Relaxed structures from a DFT study of interstitial H in amorphous In-Ga-Zn oxide (In:Ga:Zn = 5:1:3)

They can include metastable forms and reference structures, such as a clean host or a free molecule. Learned potentials proposed many of the starting structures, and made any amorphous part.

A periodic cell (Ga8HIn40O96Zn24, charge +1), relaxed in r2SCAN:
169
Lattice="12.9704 0 0 0 12.9704 0 0 0 12.9704" pbc="T T T"
O 10.803 7.036 0.049
O 5.818 4.306 0.1
O 0.353 4.509 0.134
O 10.403 2.789 0.216
In 11.224 4.933 0.335
O 10.542 10.077 0.53
Zn 12.169 11.231 0.453
Zn 4.112 4.38 0.912
O 2.977 6.03 0.96
O 10.977 12.826 0.972
O 2.319 0.697 1.135
O 7.567 1.691 1.101
In 1.166 2.714 1.083
In 4.1 7.816 1.099
Zn 4.362 0.763 1.167
In 7.539 4.315 1.17
O 5.898 8.958 1.243
In 2.85 11.177 1.264
O 2.62 9.157 1.494
O 4.801 11.84 1.531
Zn 7.503 7.851 1.647
Zn 9.409 2.136 1.728
O 0.69 11.262 1.755
In 6.591 10.77 1.993
In 0.597 9.031 2.082
Ga 10.174 9.782 2.239
O 10.784 5.176 2.436
O 7.409 6.109 2.364
O 12.892 1.793 2.626
O 8.421 9.314 2.662
O 4.431 4.439 2.821
O 0.684 7.044 2.788
In 11.431 0.218 2.886
O 4.952 1.403 2.939
O 8.241 3.478 2.896
O 1.816 3.797 2.864
H 11.226 4.47 2.946
In 1.408 0.167 3.035
Zn 7 1.636 3.031
O 11.528 8.798 3.047
O 7.056 12.507 3.05
In 2.408 5.848 3.066
O 4.297 7.17 3.154
Zn 5.704 5.777 3.372
O 10.381 11.255 3.382
O 9.771 1.287 3.455
O 2.954 11.806 3.459
In 3.606 2.787 3.772
In 11.81 6.669 3.763
In 4.924 12.415 3.878
O 5.614 10.369 4.037
In 8.692 5.123 4.167
In 8.707 12.385 4.215
O 0.861 9.687 4.298
O 12.79 12.435 4.282
In 0.436 2.962 4.445
O 2.082 1.535 4.482
O 12.261 4.711 4.628
In 4.813 8.52 4.642
O 9.755 6.874 4.744
In 8.617 8.817 4.731
In 11.917 10.43 4.737
O 6.673 5.144 4.909
O 6.821 7.937 5.027
Zn 2.242 10.971 5.013
O 7.419 1.45 5.055
O 2.181 6.24 5.169
In 1.437 8.137 5.546
O 8.078 10.764 5.484
In 9.842 1.931 5.596
O 4.475 3.038 5.653
O 3.285 9.471 5.696
O 10.091 12.804 5.703
O 12.489 7.226 5.758
O 12.004 2.033 5.921
In 6.56 3.285 5.948
O 8.88 3.767 5.864
O 10.323 9.439 5.852
Zn 6.216 10.74 6.004
O 5.189 12.501 6.004
O 1.473 3.642 6.234
In 12.926 0.196 6.31
In 0.132 5.258 6.527
O 4.588 7.294 6.493
Zn 10.747 7.634 6.528
O 1.889 12.194 6.491
In 6.562 6.556 6.575
Zn 6.837 0.451 6.711
O 12.301 11.165 6.72
Zn 3.168 6.048 6.844
Ga 3.085 3.05 6.854
In 9.68 11.202 6.956
Zn 3.704 12.698 7.388
O 1.572 8.846 7.542
O 6.673 4.745 7.616
O 5.796 9.99 7.738
O 9.761 1.835 7.808
O 6.85 2.105 7.78
In 3.791 9.173 7.829
O 2.98 1.566 7.897
Zn 8.487 3.398 7.907
O 7.931 12.229 7.86
O 3.546 4.503 7.982
O 1.367 6.204 8.041
In 1.031 10.854 7.953
O 11.832 4.532 8.056
O 7.778 7.41 8.086
O 0.116 0.882 8.424
In 11.68 2.495 8.376
O 10.821 7.62 8.381
O 3.012 11.04 8.685
O 10.505 11.822 8.695
Zn 5.191 4.614 8.898
Zn 6.479 8.513 8.954
O 4.979 12.842 9.004
Ga 1.661 1.606 9.159
O 4.682 7.808 9.183
In 0.69 7.896 9.217
O 9.192 4.427 9.34
Zn 2.039 4.861 9.294
Zn 7.838 5.869 9.348
In 6.593 11.389 9.286
In 9.239 0.382 9.383
Zn 5.981 1.492 9.4
In 10.976 5.825 9.525
Zn 9.389 8.49 9.454
O 1.042 3.257 9.713
O 0.257 10.077 9.74
O 7.774 9.64 10.143
O 10.661 1.817 10.335
O 4.917 2.937 10.335
O 6.233 5.4 10.317
In 11.547 11.159 10.291
O 7.331 0.212 10.354
O 9.228 6.821 10.477
O 2.26 8.444 10.517
In 3.729 11.93 10.487
O 12.444 7.06 10.644
O 2.561 0.902 10.683
Ga 3.724 7.354 10.684
O 2.886 5.692 10.822
O 5.299 10.641 10.802
O 10.574 9.36 10.936
In 9.483 3.436 11.215
O 11.334 4.501 11.186
Zn 12.967 3.449 11.321
Ga 6.229 3.912 11.343
O 9.869 12.288 11.291
O 7.573 2.67 11.393
Ga 3.747 2.127 11.543
Zn 1.417 9.838 11.525
O 12.644 12.177 11.739
Ga 11.755 8.221 11.945
In 6.251 9.328 12.048
O 4.789 7.801 12.101
In 9.079 10.477 12.07
O 2.469 11.395 12.106
Zn 1.349 0.149 12.221
In 11.245 0.894 12.204
O 4.935 0.912 12.311
Ga 9.092 6.879 12.27
In 7.079 0.602 12.383
O 0.223 1.81 12.367
Zn 1.929 5.389 12.425
O 2.941 3.231 12.787
O 8.898 5.086 12.752
O 8.08 8.325 12.758
O 0.089 9.174 12.84
O 7.336 11.27 12.954

A periodic cell (Ga8HIn40O96Zn24, charge +1), relaxed in HSE06:
169
Lattice="12.9704 0 0 0 12.9704 0 0 0 12.9704" pbc="T T T"
O 10.821 7.029 0.02
O 5.849 4.288 0.123
O 0.365 4.502 0.119
O 10.41 2.787 0.197
In 11.24 4.934 0.31
O 10.532 10.098 0.547
Zn 12.171 11.235 0.455
Zn 4.135 4.377 0.927
O 3.008 6.037 0.975
O 11.023 12.845 0.977
O 2.301 0.696 1.143
O 7.581 1.616 1.129
In 1.168 2.715 1.077
In 4.104 7.833 1.107
Zn 4.341 0.747 1.179
In 7.561 4.407 1.183
O 5.9 8.971 1.236
In 2.829 11.17 1.267
O 2.614 9.155 1.486
O 4.772 11.825 1.542
Zn 7.513 7.885 1.647
Zn 9.394 2.151 1.714
O 0.696 11.238 1.758
In 6.561 10.777 1.984
In 0.597 9.025 2.082
Ga 10.191 9.776 2.252
O 10.867 5.2 2.397
O 7.389 6.148 2.374
O 12.903 1.804 2.625
O 8.443 9.319 2.682
O 4.428 4.437 2.841
O 0.704 7.054 2.802
In 11.437 0.246 2.887
O 8.302 3.532 2.853
O 1.825 3.802 2.855
H 11.273 4.484 2.911
In 1.411 0.18 3.038
O 4.924 1.381 2.955
Zn 6.98 1.593 3.023
O 11.545 8.791 3.042
In 2.419 5.85 3.066
O 7.04 12.468 3.079
O 4.307 7.185 3.155
O 9.759 1.272 3.449
Zn 5.702 5.78 3.387
O 10.406 11.259 3.381
O 2.939 11.816 3.465
In 3.603 2.786 3.777
In 11.829 6.666 3.761
In 4.907 12.397 3.887
O 5.59 10.356 4.041
In 8.699 5.112 4.196
In 8.721 12.348 4.179
O 0.842 9.68 4.327
O 12.792 12.453 4.271
In 0.438 2.977 4.433
O 2.069 1.551 4.478
O 12.268 4.713 4.633
O 9.757 6.865 4.722
In 4.818 8.507 4.657
In 8.622 8.805 4.733
In 11.923 10.461 4.747
O 6.692 5.141 4.914
O 7.369 1.494 5.031
Zn 2.243 10.951 5.01
O 6.828 7.947 5.061
O 2.204 6.263 5.153
In 1.428 8.126 5.549
O 8.082 10.752 5.475
In 9.848 1.918 5.582
O 4.459 3.055 5.651
O 3.282 9.448 5.698
O 10.028 12.806 5.696
O 12.494 7.203 5.761
O 10.328 9.457 5.841
O 12.003 2.011 5.881
In 6.54 3.286 5.947
O 8.901 3.745 5.859
Zn 6.221 10.739 6.001
O 5.189 12.498 5.996
O 1.471 3.658 6.222
In 0.011 0.223 6.297
In 0.117 5.243 6.541
O 4.599 7.285 6.495
Zn 10.764 7.655 6.519
O 1.897 12.184 6.493
In 6.557 6.548 6.582
Zn 6.841 0.46 6.688
O 12.308 11.218 6.714
Zn 3.169 6.045 6.834
Ga 3.075 3.062 6.853
In 9.65 11.213 6.943
Zn 3.708 12.704 7.388
O 1.562 8.848 7.536
O 6.667 4.732 7.599
O 5.779 10.004 7.74
O 9.76 1.807 7.804
O 6.84 2.104 7.772
In 3.785 9.187 7.817
O 2.969 1.574 7.886
Zn 8.487 3.38 7.894
In 1.02 10.846 7.939
O 7.906 12.224 7.861
O 3.553 4.504 7.981
O 1.359 6.206 8.033
O 11.84 4.505 8.071
O 7.732 7.388 8.104
O 0.124 0.931 8.407
In 11.65 2.48 8.38
O 10.754 7.586 8.364
O 2.991 11.03 8.684
O 10.447 11.758 8.709
Zn 5.205 4.579 8.9
Zn 6.454 8.522 8.948
O 4.965 12.831 9.016
Ga 1.67 1.627 9.165
O 4.646 7.841 9.185
In 0.72 7.896 9.22
O 9.192 4.404 9.339
Zn 2.061 4.882 9.298
In 6.581 11.391 9.292
In 9.237 0.358 9.386
Zn 5.981 1.474 9.393
Zn 7.838 5.851 9.354
In 10.965 5.818 9.512
Zn 9.365 8.477 9.469
O 1.097 3.272 9.748
O 0.238 10.083 9.717
O 7.744 9.636 10.152
O 10.652 1.8 10.332
O 6.241 5.364 10.323
In 11.532 11.145 10.29
O 7.338 0.21 10.361
O 4.934 2.919 10.353
O 9.227 6.802 10.477
O 2.243 8.459 10.535
In 3.713 11.905 10.475
O 12.428 7.078 10.598
O 2.572 0.899 10.681
Ga 3.715 7.385 10.696
O 2.878 5.73 10.832
O 5.301 10.663 10.817
O 10.559 9.362 10.949
In 9.495 3.429 11.215
O 11.336 4.499 11.172
Zn 0.005 3.446 11.319
O 9.874 12.281 11.296
O 7.595 2.666 11.424
Ga 6.242 3.892 11.363
Zn 1.391 9.856 11.527
Ga 3.754 2.117 11.554
O 12.636 12.169 11.723
Ga 11.759 8.217 11.921
In 6.26 9.342 12.045
O 4.782 7.837 12.107
In 9.084 10.487 12.091
O 2.469 11.4 12.106
Zn 1.343 0.149 12.209
In 11.25 0.89 12.2
O 4.951 0.933 12.341
Ga 9.107 6.886 12.264
In 7.076 0.622 12.381
O 0.22 1.806 12.369
Zn 1.954 5.394 12.448
O 2.96 3.221 12.805
O 8.915 5.098 12.752
O 8.083 8.318 12.755
O 0.077 9.166 12.837
O 7.336 11.25 12.959

A periodic cell (Ga8HIn40O96Zn24, charge +1), relaxed in r2SCAN:
169
Lattice="12.9704 0 0 0 12.9704 0 0 0 12.9704" pbc="T T T"
O 5.804 4.207 0.069
O 10.747 7.072 0.095
O 10.398 2.801 0.223
O 0.303 4.525 0.187
In 11.147 4.958 0.513
O 10.566 10.064 0.496
Zn 12.212 11.232 0.456
Zn 4.119 4.391 0.902
O 2.979 6.03 0.949
O 11.009 12.807 0.981
O 2.332 0.723 1.149
O 7.587 1.63 1.07
In 1.154 2.732 1.107
In 7.52 4.341 1.147
In 4.114 7.809 1.106
Zn 4.371 0.79 1.174
O 5.89 8.98 1.233
In 2.872 11.183 1.272
O 2.639 9.16 1.493
O 4.817 11.869 1.531
Zn 7.516 7.88 1.63
Zn 9.399 2.145 1.734
O 0.727 11.282 1.768
In 6.601 10.789 1.983
In 0.624 9.03 2.114
Ga 10.215 9.775 2.214
O 7.347 6.128 2.266
O 10.535 5.338 2.504
O 8.45 9.337 2.629
O 12.914 1.778 2.654
O 4.431 4.458 2.826
O 0.725 7.041 2.841
In 11.447 0.217 2.895
O 8.179 3.432 2.854
O 1.817 3.799 2.896
O 4.956 1.43 2.958
Zn 7.01 1.658 3.014
O 11.561 8.807 3.047
In 1.431 0.17 3.051
In 2.433 5.839 3.061
O 7.062 12.525 3.067
O 4.3 7.156 3.17
Zn 5.759 5.765 3.375
O 10.408 11.245 3.372
O 9.777 1.278 3.46
O 2.984 11.817 3.468
In 11.788 6.559 3.702
In 3.604 2.807 3.794
In 4.948 12.436 3.881
In 8.926 5.057 4.047
O 5.621 10.389 4.031
In 8.737 12.358 4.188
O 0.911 9.691 4.296
O 12.808 12.42 4.285
O 2.091 1.544 4.521
In 0.409 2.955 4.47
In 4.878 8.522 4.623
O 12.284 4.701 4.708
In 8.695 8.818 4.697
In 11.948 10.402 4.738
O 6.853 5.131 4.84
O 9.761 6.892 4.855
O 6.886 7.952 4.929
Zn 2.308 10.937 5.009
O 7.416 1.522 5.071
O 2.191 6.183 5.236
In 1.462 8.124 5.537
O 8.095 10.752 5.468
In 9.866 1.912 5.612
O 4.442 3.255 5.676
O 12.512 7.259 5.69
O 3.313 9.403 5.705
O 10.079 12.795 5.702
In 6.59 3.333 5.927
O 9.06 3.809 5.902
O 10.357 9.461 5.877
O 12.03 1.977 5.987
Zn 6.24 10.746 6.001
O 5.216 12.517 6.006
In 0.036 0.158 6.3
O 1.431 3.604 6.305
O 4.762 7.248 6.424
In 0.231 5.33 6.477
Zn 3.53 5.853 6.55
In 6.772 6.559 6.473
Zn 10.783 7.626 6.52
O 1.961 12.159 6.489
Zn 6.866 0.473 6.697
O 12.363 11.14 6.72
Ga 3.061 3.061 6.891
In 9.671 11.201 6.958
H 10.755 4.416 7.262
Zn 3.724 12.687 7.392
O 6.647 4.775 7.581
O 1.6 8.755 7.571
O 5.788 9.962 7.718
O 9.767 1.812 7.843
O 6.842 2.124 7.779
O 11.556 4.446 7.825
In 3.79 9.133 7.841
O 7.917 12.222 7.849
O 2.997 1.582 7.928
In 1.069 10.81 7.949
Zn 8.458 3.342 7.96
O 3.469 4.585 8
O 7.836 7.421 8.076
O 0.804 6.077 8.327
O 0.17 0.746 8.445
In 11.732 2.347 8.423
O 10.878 7.625 8.388
O 3.027 11 8.703
O 10.505 11.838 8.69
Zn 5.158 4.71 8.882
Zn 6.473 8.471 8.921
O 4.964 12.834 9
Ga 1.654 1.589 9.175
O 4.672 7.751 9.172
O 9.215 4.447 9.317
Zn 1.929 4.88 9.302
Zn 7.856 5.873 9.341
In 0.587 7.938 9.271
In 6.576 11.364 9.267
In 9.219 0.372 9.404
Zn 5.962 1.49 9.392
Zn 9.396 8.502 9.437
O 0.822 3.214 9.605
In 11.017 5.892 9.603
O 0.261 10.094 9.746
O 7.753 9.629 10.105
O 7.305 0.186 10.337
O 10.696 1.825 10.348
O 4.901 2.944 10.311
O 6.249 5.398 10.304
In 11.556 11.191 10.285
O 9.226 6.843 10.472
O 2.237 8.426 10.527
In 3.723 11.933 10.495
O 2.556 0.933 10.699
Ga 3.692 7.329 10.684
O 2.838 5.663 10.82
O 12.395 7.132 10.762
O 5.286 10.633 10.798
O 10.559 9.401 10.921
In 9.5 3.463 11.218
O 11.324 4.553 11.22
O 7.596 2.652 11.312
Ga 6.243 3.887 11.303
O 9.858 12.314 11.298
Zn 12.915 3.467 11.367
Ga 3.757 2.151 11.558
Zn 1.431 9.825 11.551
O 12.649 12.199 11.739
Ga 11.695 8.293 12.04
In 6.238 9.315 12.031
O 4.775 7.781 12.092
In 9.072 10.486 12.062
O 2.469 11.405 12.113
Zn 1.355 0.167 12.243
In 11.245 0.902 12.228
O 4.93 0.917 12.307
Ga 9.075 6.884 12.268
In 7.079 0.576 12.365
O 0.226 1.827 12.384
Zn 1.881 5.394 12.443
O 8.857 5.084 12.704
O 8.069 8.35 12.727
O 2.919 3.25 12.787
O 0.095 9.214 12.882
O 7.333 11.273 12.942

A periodic cell (Ga8HIn40O96Zn24, charge +1), relaxed in HSE06:
169
Lattice="12.9704 0 0 0 12.9704 0 0 0 12.9704" pbc="T T T"
O 5.827 4.2 0.087
O 10.767 7.06 0.073
O 10.403 2.803 0.212
O 0.301 4.521 0.183
In 11.146 4.951 0.513
O 10.562 10.089 0.524
Zn 12.217 11.237 0.463
Zn 4.136 4.391 0.918
O 3.004 6.038 0.965
O 11.053 12.831 0.988
O 7.606 1.515 1.095
In 1.155 2.734 1.101
In 4.122 7.822 1.111
O 2.316 0.727 1.154
Zn 4.354 0.773 1.182
In 7.528 4.435 1.155
O 5.888 9.001 1.217
In 2.857 11.167 1.276
O 2.632 9.152 1.485
O 4.788 11.854 1.537
Zn 7.52 7.927 1.631
Zn 9.374 2.14 1.709
O 0.739 11.258 1.77
In 6.569 10.801 1.976
In 0.626 9.02 2.117
Ga 10.229 9.784 2.236
O 7.304 6.179 2.254
O 10.553 5.341 2.504
O 12.926 1.787 2.649
O 8.471 9.346 2.653
O 8.189 3.456 2.803
O 4.43 4.459 2.847
O 0.721 7.033 2.822
In 11.451 0.246 2.9
O 1.829 3.806 2.883
In 1.435 0.175 3.045
O 4.937 1.413 2.967
Zn 7 1.64 3.006
In 2.437 5.848 3.064
O 11.579 8.818 3.05
O 7.042 12.488 3.102
O 4.302 7.17 3.171
Zn 5.759 5.769 3.394
O 10.426 11.261 3.379
O 9.77 1.271 3.456
O 2.975 11.824 3.476
In 11.801 6.557 3.702
In 3.602 2.804 3.789
In 4.935 12.426 3.893
O 5.588 10.373 4.038
In 8.966 5.023 4.063
In 8.743 12.336 4.166
O 0.903 9.678 4.321
O 12.814 12.431 4.267
In 0.417 2.968 4.448
O 2.083 1.553 4.505
In 4.88 8.504 4.647
O 12.302 4.706 4.705
In 8.7 8.81 4.704
In 11.958 10.426 4.741
O 6.894 5.114 4.833
O 9.766 6.887 4.837
O 6.895 7.965 4.963
Zn 2.317 10.916 5.01
O 7.382 1.555 5.052
O 2.191 6.209 5.225
O 8.1 10.743 5.465
In 9.896 1.901 5.603
In 1.452 8.126 5.565
O 4.438 3.228 5.668
O 12.516 7.245 5.691
O 3.315 9.38 5.729
O 10.024 12.802 5.701
O 12.045 1.96 5.933
In 6.567 3.325 5.917
O 9.121 3.791 5.887
O 10.365 9.478 5.867
Zn 6.242 10.744 5.993
O 5.217 12.517 6.001
In 0.087 0.186 6.274
O 1.446 3.617 6.276
O 4.783 7.2 6.397
In 0.242 5.324 6.47
In 6.777 6.535 6.463
Zn 10.789 7.634 6.508
O 1.966 12.148 6.491
Zn 3.502 5.867 6.571
Zn 6.875 0.478 6.681
O 12.362 11.196 6.706
Ga 3.059 3.061 6.882
In 9.657 11.21 6.946
H 10.799 4.396 7.268
Zn 3.727 12.7 7.394
O 6.659 4.746 7.554
O 1.577 8.797 7.574
O 5.759 9.984 7.719
O 9.785 1.791 7.845
O 6.848 2.12 7.772
O 11.588 4.422 7.84
O 2.985 1.587 7.921
Zn 8.475 3.335 7.931
In 3.76 9.19 7.862
O 7.904 12.214 7.852
O 3.483 4.565 7.996
In 1.035 10.83 7.953
O 7.786 7.391 8.081
O 0.892 6.112 8.268
O 0.177 0.791 8.425
In 11.718 2.337 8.448
O 10.805 7.586 8.374
O 2.985 11.023 8.725
O 10.461 11.777 8.707
Zn 5.185 4.647 8.867
Zn 6.439 8.475 8.89
O 4.959 12.827 9.013
Ga 1.66 1.609 9.183
O 4.622 7.792 9.16
O 9.216 4.428 9.318
Zn 1.949 4.89 9.3
Zn 7.85 5.855 9.342
In 0.619 7.933 9.269
In 6.569 11.365 9.271
In 9.224 0.348 9.403
Zn 5.974 1.474 9.385
Zn 9.361 8.493 9.453
O 0.851 3.231 9.629
In 10.978 5.892 9.607
O 0.23 10.092 9.731
O 7.712 9.615 10.1
O 7.321 0.185 10.341
O 4.918 2.924 10.328
O 6.248 5.361 10.298
In 11.533 11.169 10.3
O 10.69 1.811 10.354
O 9.206 6.831 10.48
O 2.223 8.448 10.534
In 3.719 11.931 10.5
O 2.562 0.938 10.7
O 12.38 7.137 10.711
Ga 3.68 7.356 10.688
O 2.813 5.701 10.831
O 5.289 10.66 10.811
O 10.538 9.393 10.946
In 9.507 3.457 11.223
O 11.314 4.555 11.212
Ga 6.252 3.871 11.321
O 9.864 12.303 11.305
O 7.613 2.652 11.351
Zn 12.912 3.471 11.372
Zn 1.408 9.848 11.549
Ga 3.764 2.143 11.569
O 12.643 12.19 11.727
Ga 11.707 8.277 12.017
In 6.246 9.326 12.02
O 4.766 7.813 12.091
In 9.082 10.494 12.102
O 2.471 11.412 12.117
Zn 1.35 0.168 12.238
In 11.253 0.897 12.226
O 4.941 0.925 12.326
Ga 9.087 6.896 12.271
In 7.075 0.575 12.359
O 0.222 1.827 12.386
Zn 1.893 5.409 12.473
O 8.873 5.099 12.712
O 8.075 8.355 12.725
O 2.935 3.244 12.8
O 0.085 9.2 12.876
O 7.331 11.255 12.944

A periodic cell (Ga8HIn40O96Zn24, charge +1), relaxed in r2SCAN:
169
Lattice="12.9704 0 0 0 12.9704 0 0 0 12.9704" pbc="T T T"
O 10.796 7.03 0.042
O 5.784 4.27 0.061
O 0.314 4.538 0.205
O 10.384 2.793 0.262
In 11.141 4.931 0.546
O 10.559 10.065 0.526
Zn 12.187 11.218 0.466
Zn 4.081 4.408 0.873
In 1.199 2.705 1.041
O 2.97 6.059 0.958
O 11.004 12.801 1.008
O 2.325 0.671 1.111
Zn 4.367 0.739 1.131
O 7.562 1.591 1.062
In 4.115 7.83 1.104
In 7.467 4.362 1.177
O 5.913 8.952 1.235
In 2.838 11.171 1.259
O 2.62 9.152 1.519
O 4.796 11.823 1.522
Zn 7.544 7.875 1.633
Zn 9.351 2.14 1.736
O 0.694 11.258 1.778
In 6.586 10.764 1.988
In 0.593 9.016 2.11
Ga 10.214 9.76 2.238
O 7.396 6.139 2.331
O 10.524 5.333 2.526
O 12.938 1.796 2.585
O 8.449 9.331 2.664
O 1.904 3.835 2.787
O 4.511 4.449 2.774
In 11.444 0.26 2.909
O 4.971 1.38 2.904
O 8.13 3.42 2.86
O 0.704 7.039 2.85
In 1.424 0.168 3.031
Zn 7.001 1.61 2.999
In 2.45 5.887 3.077
O 11.551 8.784 3.064
O 7.055 12.49 3.066
O 4.305 7.171 3.164
O 9.724 1.247 3.442
Zn 5.748 5.799 3.39
O 10.435 11.246 3.376
O 2.957 11.806 3.468
In 3.691 2.81 3.732
In 11.778 6.543 3.735
In 4.924 12.409 3.873
In 8.857 5.091 4.032
O 5.604 10.369 4.03
In 8.739 12.302 4.171
In 0.545 3.055 4.279
O 0.875 9.709 4.313
O 12.801 12.495 4.318
O 2.137 1.585 4.418
O 12.32 4.679 4.714
In 4.822 8.519 4.656
In 8.665 8.791 4.733
In 11.932 10.431 4.754
O 6.79 5.163 4.867
O 9.74 6.887 4.862
O 6.831 7.98 5.012
Zn 2.263 10.967 5.03
O 7.417 1.46 5.073
O 2.206 6.205 5.206
In 1.424 8.115 5.52
O 8.094 10.741 5.479
In 9.654 1.868 5.584
O 11.944 2.012 5.648
O 4.49 3.088 5.644
O 12.495 7.21 5.735
O 3.283 9.449 5.707
O 10.091 12.794 5.694
O 8.915 3.774 5.845
In 6.597 3.33 5.92
O 10.355 9.452 5.884
Zn 6.23 10.726 5.988
O 5.189 12.494 6
H 12.06 2.808 6.189
In 12.95 0.21 6.34
O 1.403 3.541 6.258
In 0.2 5.285 6.549
In 6.654 6.561 6.522
O 4.649 7.276 6.492
Zn 10.753 7.598 6.532
O 1.905 12.211 6.501
Zn 6.807 0.455 6.713
O 12.319 11.194 6.736
Ga 3.074 3.049 6.824
Zn 3.223 6.068 6.877
In 9.682 11.197 6.963
Zn 3.709 12.699 7.399
O 1.56 8.834 7.527
O 6.701 4.761 7.596
O 5.799 9.972 7.723
O 9.838 1.836 7.82
O 6.882 2.118 7.773
In 3.789 9.163 7.838
O 7.932 12.23 7.844
O 2.973 1.576 7.893
Zn 8.521 3.39 7.9
O 3.527 4.485 7.988
In 1.045 10.835 7.951
O 11.846 4.516 8.06
O 1.396 6.205 8.069
O 7.822 7.409 8.082
O 0.071 1.019 8.354
O 10.9 7.617 8.396
In 11.612 2.578 8.722
O 3.019 11.033 8.687
O 10.51 11.828 8.702
Zn 5.204 4.61 8.853
Zn 6.482 8.48 8.934
O 4.985 12.845 8.988
Ga 1.645 1.655 9.141
O 4.678 7.787 9.182
In 0.655 7.903 9.202
Zn 2.041 4.859 9.332
Zn 7.859 5.841 9.326
In 6.588 11.364 9.263
In 9.223 0.364 9.384
Zn 6 1.492 9.39
O 9.232 4.393 9.352
Zn 9.402 8.469 9.432
In 10.999 5.825 9.564
O 0.25 10.084 9.738
O 0.987 3.275 9.762
O 7.772 9.624 10.119
O 7.324 0.18 10.332
O 4.9 2.924 10.308
O 6.243 5.379 10.283
In 11.533 11.147 10.308
O 10.589 1.803 10.427
O 9.23 6.805 10.463
O 2.255 8.454 10.483
In 3.739 11.946 10.492
O 2.53 0.905 10.653
O 12.483 7.039 10.675
Ga 3.706 7.357 10.686
O 5.293 10.634 10.785
O 2.844 5.707 10.87
O 10.582 9.334 10.932
O 7.553 2.643 11.345
In 9.443 3.474 11.297
Ga 6.217 3.891 11.311
O 11.299 4.516 11.255
O 9.857 12.267 11.307
Zn 12.947 3.52 11.415
Ga 3.741 2.11 11.519
Zn 1.417 9.833 11.514
O 12.632 12.181 11.746
Ga 11.766 8.206 11.961
In 6.251 9.326 12.032
O 4.778 7.809 12.096
In 9.081 10.439 12.074
O 2.465 11.391 12.096
Zn 1.341 0.148 12.204
O 4.906 0.847 12.252
In 11.23 0.884 12.259
Ga 9.101 6.873 12.259
In 7.068 0.54 12.357
O 0.204 1.816 12.355
Zn 1.832 5.494 12.46
O 8.836 5.091 12.748
O 8.094 8.335 12.732
O 2.945 3.202 12.774
O 0.106 9.162 12.848
O 7.326 11.237 12.939
